Relaxed point defects in CdBe4Te5 (I-4m2)

Each is one defect in a periodic cell, named by the atoms that it adds and removes. Nearby atoms may have rearranged, and its site needn't be the most stable one. Unless it was free, the lattice is the bulk crystal's, which may come from another functional.

O in place of one Te atom (Be36Cd9OTe44, charge -2), loosely relaxed in r2SCAN+rVV10:
90
Lattice="12.2219 0 0 0 12.2219 0 6.1109 6.1109 14.8058" pbc="T T T"
Cd 4.031 8.005 0.011
Cd 8.19 4.141 0.088
Cd 4.08 4.198 0.065
Cd 8.201 8.024 0.089
Cd 8.102 12.027 0.131
Te 12.255 6.064 1.829
Te 3.888 10.188 1.78
Te 12.047 10.161 1.821
Te 8.158 1.967 1.86
Te 12.236 2.01 1.858
Te 4.104 2.05 1.875
Te 4.213 6.142 1.988
Te 8.122 6.079 2.002
Te 7.886 10.018 2.073
Be 2.098 6.089 3.119
Be 1.882 10.187 3.145
Be 2.059 2.03 3.216
Be 10.184 1.986 3.222
Be 10.213 6.059 3.168
Be 6.138 2.027 3.294
Be 10.046 10.104 3.25
Be 5.626 10.003 3.498
Te 2.004 8.155 4.52
O 5.319 8.805 4.497
Te 10.213 4.019 4.611
Te 2.078 4.068 4.597
Te 6.159 4.05 4.613
Te 10.287 8.078 4.62
Te 2.012 12.204 4.601
Te 6.056 12.177 4.643
Te 10.158 12.168 4.626
Be 6.604 8.142 4.796
Be 4.186 8.488 5.55
Be 8.138 3.992 5.99
Be 12.258 4.04 5.968
Be 4.166 4.072 5.968
Be 8.272 7.997 5.961
Be 12.282 8.116 5.982
Be 8.121 12.141 6.023
Be 12.21 12.193 5.995
Be 4.051 12.263 6.029
Te 4.178 6.212 7.208
Te 8.227 6.027 7.402
Te 12.279 6.076 7.371
Te 8.19 10.083 7.375
Te 4.085 10.204 7.356
Te 12.241 10.152 7.381
Te 8.165 14.188 7.405
Te 12.232 14.231 7.386
Te 4.061 14.279 7.402
Be 6.135 6.095 8.692
Be 14.371 6.118 8.669
Be 6.138 10.143 8.736
Be 10.238 6.054 8.774
Be 10.203 10.149 8.778
Be 14.278 10.16 8.754
Be 6.113 14.228 8.764
Be 10.2 14.209 8.779
Be 14.267 14.238 8.78
Te 6.11 8.109 10.14
Te 14.28 8.117 10.134
Te 6.119 12.18 10.142
Te 6.112 16.288 10.125
Te 14.288 16.304 10.125
Te 10.224 8.104 10.165
Te 10.215 12.182 10.174
Te 14.264 12.191 10.16
Te 10.222 16.249 10.17
Be 8.158 8.125 11.523
Be 8.152 12.188 11.539
Be 16.306 12.185 11.548
Be 8.151 16.275 11.519
Be 16.308 16.275 11.538
Be 12.259 8.126 11.579
Be 16.293 8.106 11.554
Be 12.243 12.191 11.6
Be 12.255 16.257 11.567
Te 8.137 6.093 12.88
Te 12.257 6.072 12.931
Te 16.225 6.065 12.936
Te 16.287 10.144 12.903
Te 8.19 10.151 12.897
Te 8.144 14.24 12.871
Te 16.279 14.237 12.89
Te 12.253 10.152 12.962
Te 12.254 14.237 12.955
Cd 18.311 6.1 14.762
Cd 10.18 6.163 14.777
Cd 6.127 10.15 14.757
Cd 6.108 14.211 14.768

O in place of one Te atom (Be36Cd9OTe44, charge -1, atomic moments summing to 0.5 μB), loosely relaxed in r2SCAN+rVV10:
90
Lattice="12.2219 0 0 0 12.2219 0 6.1109 6.1109 14.8058" pbc="T T T"
Cd 12.22 8.139 0.073
Cd 12.224 0.554 0.19
Cd 12.221 3.495 0.19
Te 12.223 5.896 1.77
Te 12.222 10.38 1.772
Te 3.909 2.028 1.912
Te 8.305 2.032 1.913
Te 4.068 6.083 1.864
Te 8.156 6.079 1.861
Te 4.07 10.2 1.862
Te 8.156 10.198 1.858
O 12.226 2.029 2.721
Be 6.11 2.027 3.138
Be 2.001 6.061 3.204
Be 6.113 6.096 3.21
Be 10.221 6.061 3.202
Be 2.003 10.214 3.201
Be 6.114 10.179 3.208
Be 10.219 10.213 3.201
Be 1.391 2.027 3.265
Be 10.845 2.027 3.277
Te 6.115 4.048 4.593
Te 1.997 4.064 4.634
Te 10.227 4.064 4.631
Te 2.004 8.139 4.561
Te 6.111 8.138 4.602
Te 10.22 8.138 4.562
Te 1.999 12.212 4.628
Te 6.111 12.227 4.589
Te 10.226 12.211 4.627
Be 4.063 4.049 5.972
Be 8.163 4.051 5.975
Be 12.222 4.104 6.049
Be 4.054 8.14 5.967
Be 8.169 8.139 5.965
Be 12.223 8.14 5.996
Be 4.062 12.226 5.973
Be 8.161 12.228 5.97
Be 12.223 12.171 6.044
Te 4.068 6.098 7.361
Te 8.156 6.1 7.365
Te 12.223 6.125 7.42
Te 4.066 10.178 7.367
Te 8.156 10.18 7.363
Te 12.221 10.155 7.422
Te 4.07 14.249 7.385
Te 8.148 14.249 7.384
Te 12.222 14.246 7.415
Be 6.11 6.113 8.755
Be 10.177 6.106 8.784
Be 14.269 6.109 8.783
Be 6.112 10.171 8.755
Be 10.175 10.169 8.786
Be 14.267 10.169 8.785
Be 6.11 14.249 8.771
Be 10.176 14.251 8.791
Be 14.265 14.252 8.793
Te 6.113 8.143 10.151
Te 10.171 8.137 10.169
Te 14.274 8.139 10.17
Te 6.11 12.208 10.16
Te 10.17 12.208 10.179
Te 14.272 12.206 10.18
Te 6.11 16.294 10.153
Te 10.166 16.293 10.183
Te 14.273 16.297 10.183
Be 12.222 8.141 11.549
Be 8.15 8.14 11.582
Be 16.294 8.142 11.581
Be 8.124 12.199 11.592
Be 12.22 12.207 11.562
Be 16.315 12.198 11.592
Be 8.121 16.306 11.592
Be 12.219 16.294 11.562
Be 16.319 16.307 11.59
Te 12.226 6.109 12.908
Te 12.228 10.172 12.911
Te 8.122 14.253 12.93
Te 12.223 14.25 12.913
Te 16.317 14.254 12.929
Te 8.097 6.122 12.959
Te 16.347 6.124 12.958
Te 8.085 10.159 12.958
Te 16.356 10.159 12.96
Cd 10.188 6.173 14.795
Cd 14.265 6.175 14.797
Cd 10.181 10.111 14.796
Cd 14.267 10.108 14.798
Cd 14.266 14.25 14.804
Cd 10.179 14.251 14.803

O in place of one Te atom (Be36Cd9OTe44), loosely relaxed in r2SCAN+rVV10:
90
Lattice="12.2219 0 0 0 12.2219 0 6.1109 6.1109 14.8058" pbc="T T T"
Cd 4.135 0.066 0.026
Cd 8.091 0.071 0.026
Cd 4.132 4.007 0.031
Cd 8.091 4.007 0.029
Cd 12.227 8.158 0.086
Te 3.917 2.035 1.918
Te 8.316 2.037 1.917
Te 12.222 6.011 1.913
Te 4.069 6.102 1.872
Te 8.143 6.1 1.867
Te 4.07 10.193 1.865
Te 8.141 10.194 1.861
Te 12.215 10.29 1.921
O 12.218 2.038 2.595
Be 1.347 2.039 3.17
Be 6.117 2.035 3.152
Be 10.869 2.038 3.176
Be 6.108 6.107 3.231
Be 6.107 10.182 3.224
Be 2.065 6.074 3.27
Be 10.152 6.073 3.266
Be 2.066 10.222 3.267
Be 10.145 10.222 3.265
Te 1.997 4.046 4.619
Te 10.222 4.045 4.622
Te 6.116 4.059 4.6
Te 2.027 8.148 4.61
Te 6.113 8.146 4.62
Te 10.195 8.15 4.608
Te 6.113 12.23 4.592
Te 2.003 12.254 4.616
Te 10.218 12.254 4.616
Be 4.06 4.046 5.971
Be 8.162 4.053 5.981
Be 12.222 4.108 6.037
Be 4.075 8.145 6.001
Be 8.149 8.148 6.005
Be 12.221 8.145 6.016
Be 4.063 12.245 5.972
Be 8.159 12.248 5.974
Be 12.222 12.186 6.029
Te 4.069 6.094 7.368
Te 8.156 6.102 7.385
Te 12.22 6.122 7.419
Te 4.07 10.195 7.371
Te 8.15 10.2 7.373
Te 12.219 10.171 7.411
Te 4.075 14.258 7.392
Te 8.146 14.26 7.397
Te 12.219 14.257 7.411
Be 6.107 6.107 8.755
Be 10.18 6.115 8.787
Be 14.268 6.113 8.776
Be 6.109 10.196 8.754
Be 10.176 10.183 8.774
Be 14.266 10.187 8.774
Be 6.109 14.262 8.777
Be 10.18 14.259 8.782
Be 14.261 14.26 8.779
Te 6.109 8.152 10.142
Te 10.177 8.155 10.167
Te 14.27 8.151 10.159
Te 6.108 12.219 10.168
Te 10.167 12.218 10.17
Te 14.27 12.221 10.174
Te 6.104 16.306 10.169
Te 10.167 16.297 10.177
Te 14.27 16.3 10.173
Be 8.133 8.153 11.533
Be 16.307 8.151 11.534
Be 12.217 12.229 11.548
Be 12.224 8.153 11.552
Be 8.136 12.225 11.573
Be 16.302 12.229 11.573
Be 8.134 16.299 11.574
Be 12.219 16.293 11.551
Be 16.299 16.301 11.576
Te 8.185 6.148 12.929
Te 12.223 6.112 12.89
Te 16.263 6.148 12.936
Te 8.183 10.155 12.935
Te 12.222 10.192 12.895
Te 16.259 10.159 12.927
Te 8.129 14.261 12.947
Te 12.22 14.259 12.905
Te 16.32 14.264 12.95
Cd 6.105 10.188 14.779
Cd 10.193 14.254 14.802
Cd 14.251 14.256 14.798
Cd 6.116 18.317 14.772

O in place of one Te atom (Be36Cd9OTe44, charge +2), loosely relaxed in r2SCAN+rVV10:
90
Lattice="12.2219 0 0 0 12.2219 0 6.1109 6.1109 14.8058" pbc="T T T"
Cd 8.13 0.018 0.002
Cd 12.238 8.146 0.05
Te 4.028 2.051 1.835
Te 8.027 2.122 1.794
Te 12.23 6.001 1.913
Te 4.096 6.14 1.867
Te 8.14 6.181 1.864
Te 4.119 10.182 1.879
Te 8.182 10.222 1.882
Te 12.245 10.281 1.922
Be 6.065 2.081 3.229
Be 9.922 2.257 3.241
Be 2.092 6.11 3.221
Be 6.119 6.145 3.236
Be 10.144 6.13 3.218
Be 10.185 10.073 3.224
Be 2.107 10.181 3.226
Be 6.148 10.196 3.24
Be 2.417 2.033 3.546
O 10.796 13.319 3.466
Te 2.022 4.094 4.641
Te 6.1 4.107 4.618
Te 10.157 4.172 4.642
Te 2.05 8.147 4.61
Te 10.213 8.109 4.633
Te 6.126 8.169 4.63
Te 6.122 12.251 4.605
Te 2.041 12.194 4.653
Te 10.29 11.958 4.761
Be 4.096 4.1 6.034
Be 8.116 4.126 6.021
Be 12.201 4.071 6.017
Be 12.255 8.123 6.018
Be 4.094 8.158 6.01
Be 8.154 8.153 6.006
Be 4.117 12.229 6.037
Be 8.125 12.272 6.008
Be 12.305 12.164 6.13
Te 4.079 6.13 7.396
Te 8.139 6.141 7.405
Te 12.237 6.1 7.4
Te 12.27 10.13 7.45
Te 4.106 10.192 7.394
Te 8.185 10.205 7.369
Te 4.085 14.276 7.389
Te 8.158 14.294 7.375
Te 12.226 14.259 7.375
Be 6.11 6.13 8.78
Be 10.187 6.114 8.767
Be 14.274 6.114 8.779
Be 6.134 10.216 8.771
Be 10.203 10.195 8.787
Be 14.313 10.189 8.803
Be 6.121 14.283 8.77
Be 10.194 14.279 8.753
Be 14.267 14.274 8.762
Te 6.123 8.174 10.146
Te 10.203 8.151 10.147
Te 14.267 12.246 10.145
Te 10.197 12.253 10.129
Te 10.193 16.302 10.145
Te 14.26 16.299 10.15
Te 14.272 8.151 10.158
Te 6.125 12.247 10.152
Te 6.119 16.316 10.159
Be 8.153 8.163 11.5
Be 12.233 8.156 11.546
Be 16.315 8.162 11.51
Be 12.224 12.249 11.524
Be 8.171 12.251 11.52
Be 16.297 12.26 11.526
Be 8.164 16.303 11.53
Be 12.225 16.308 11.537
Be 16.293 16.297 11.529
Te 8.226 6.145 12.872
Te 12.237 6.123 12.897
Te 16.227 6.139 12.873
Te 8.224 10.188 12.863
Te 12.203 10.209 12.867
Te 16.218 10.194 12.862
Te 8.139 14.272 12.909
Te 12.23 14.276 12.885
Te 16.324 14.279 12.924
Cd 6.107 10.565 14.504
Cd 6.11 17.978 14.54
Cd 10.22 10.247 14.794
Cd 14.191 10.307 14.762
Cd 10.206 14.276 14.765
Cd 14.254 14.319 14.767
Cd 10.231 18.293 14.793
